Relaxed crystal structures

Be2PoTe (P3m1), relaxed in r2SCAN+rVV10:
{"group": "P3m1", "cell": {"a": 4.044, "c": 6.68}, "sites": [["Be", "1b", "1/3", "2/3", 0], ["Te", "1b", "1/3", "2/3", 0.3658], ["Be", "1c", "2/3", "1/3", 0.4843], ["Po", "1c", "2/3", "1/3", 0.865]]}

Be4AsTe2I (I-4), relaxed in r2SCAN+rVV10:
{"group": "I-4", "cell": {"a": 5.557, "c": 11.155}, "sites": [["As", "2a", 0, 0, 0], ["Te", "2b", 0, 0, 0.5], ["Te", "2c", 0, 0.5, 0.25], ["I", "2d", 0, 0.5, 0.75], ["Be", "8g", 0.2181, 0.2445, 0.1105]]}

ZnBeTe2 (Pmc21), relaxed in r2SCAN+rVV10:
{"group": "Pmc2_1", "cell": {"a": 4.118, "b": 7.172, "c": 6.814}, "sites": [["Be", "2a", 0, 0.3379, 0], ["Zn", "2b", 0.5, 0.8298, 0.0036], ["Te", "2a", 0, 0.3487, 0.3605], ["Te", "2b", 0.5, 0.8204, 0.3887]]}

Be2PoTe (I-42d), relaxed in r2SCAN+rVV10:
{"group": "I-42d", "cell": {"a": 5.741, "c": 11.472}, "sites": [["Te", "4a", 0, 0, 0], ["Po", "4b", 0, 0, 0.5], ["Be", "8d", 0.2374, 0.25, 0.125]]}

Be2PoTe (Pmc21), relaxed in r2SCAN+rVV10:
{"group": "Pmc2_1", "cell": {"a": 4.042, "b": 7.008, "c": 6.678}, "sites": [["Be", "2a", 0, 0.3403, 0.006], ["Be", "2b", 0.5, 0.8253, 0.9935], ["Te", "2a", 0, 0.3357, 0.3733], ["Po", "2b", 0.5, 0.8324, 0.373]]}
